Relaxed surfaces of CoNiBe2 (P4/mmm)

Miller indices refer to the conventional cell with roughly a = 2.6 Å, c = 5.2 Å. A slab's termination, or an adsorbate's site, needn't be the most stable one. Unless it was free, the lattice is the bulk crystal's, which may come from another functional.

A (001) slab (6 Be, 3 Co and 3 Ni atoms), relaxed in r2SCAN with the first 4 atoms held:
12
Lattice="2.5835 0 0 0 2.5835 0 0 0 28.0712" pbc="T T F"
Be 1.292 1.292 12.138
Co 0 0 13.368
Be 1.292 1.292 14.598
Ni 0 0 15.933
Be 1.292 1.292 7.136
Co 0 0 8.224
Be 1.292 1.292 9.473
Ni 0 0 10.807
Be 1.292 1.292 17.26
Co 0 0 18.485
Be 1.292 1.292 19.723
Ni 0 0 20.984

A (100) slab (12 Be, 6 Co and 6 Ni atoms), relaxed in r2SCAN with the first 8 atoms held:
24
Lattice="2.5835 0 0 0 5.1285 0 0 0 28.2294" pbc="T T F"
Be 1.292 1.23 12.177
Be 1.292 3.899 12.177
Co 0 0 13.469
Ni 0 2.564 13.469
Be 1.292 1.23 14.761
Be 1.292 3.899 14.761
Co 0 0 16.052
Ni 0 2.564 16.052
Be 1.292 1.224 7.162
Be 1.292 3.904 7.162
Co 0 0 8.274
Ni 0 2.564 8.271
Be 1.292 1.237 9.599
Be 1.292 3.891 9.599
Co 0 0 10.877
Ni 0 2.564 10.888
Be 1.292 1.218 17.338
Be 1.292 3.91 17.338
Co 0 0 18.648
Ni 0 2.564 18.6
Be 1.292 1.254 19.914
Be 1.292 3.874 19.914
Ni 0 2.564 21.139
Co 0 0 21.181

A (110) slab (14 Be, 7 Co and 7 Ni atoms), relaxed in r2SCAN:
28
Lattice="3.6537 0 0 0 5.1285 0 0 0 24.981" pbc="T T F"
Co 1.827 0 7.022
Be 0 1.273 7.038
Be 0 3.855 7.038
Ni 1.827 2.564 7.083
Co 0 0 8.812
Be 1.827 1.228 8.846
Be 1.827 3.9 8.846
Ni 0 2.564 8.859
Co 1.827 0 10.658
Be 0 1.22 10.658
Ni 1.827 2.564 10.676
Be 0 3.909 10.658
Co 0 0 12.49
Be 1.827 1.224 12.49
Ni 0 2.564 12.49
Be 1.827 3.905 12.49
Co 1.827 0 14.323
Be 0 1.22 14.323
Ni 1.827 2.564 14.305
Be 0 3.909 14.323
Be 1.827 1.228 16.135
Ni 0 2.564 16.122
Be 1.827 3.9 16.135
Co 0 0 16.169
Be 0 1.273 17.943
Ni 1.827 2.564 17.898
Be 0 3.855 17.943
Co 1.827 0 17.959

A (102) slab (14 Be, 7 Co and 7 Ni atoms), relaxed in r2SCAN:
28
Lattice="2.5835 0 0 0 7.2801 0 0 0 25.0139" pbc="T T F"
Ni 0 1.772 7.106
Be 1.292 3.632 7.082
Co 0 5.457 7.056
Be 1.292 7.233 7.087
Co 0 3.636 8.842
Be 1.292 5.415 8.834
Be 1.292 1.837 8.906
Ni 0 7.246 8.894
Be 1.292 3.565 10.633
Co 0 1.785 10.679
Ni 0 5.414 10.696
Be 1.292 7.276 10.733
Be 1.292 1.729 12.462
Ni 0 3.586 12.507
Co 0 7.226 12.507
Be 1.292 5.442 12.552
Ni 0 1.757 14.318
Co 0 5.386 14.335
Be 1.292 7.176 14.281
Be 1.292 3.606 14.38
Be 1.292 5.334 16.108
Ni 0 7.205 16.12
Be 1.292 1.756 16.18
Co 0 3.535 16.172
Be 1.292 3.539 17.932
Ni 0 5.399 17.908
Be 1.292 7.218 17.926
Co 0 1.714 17.957
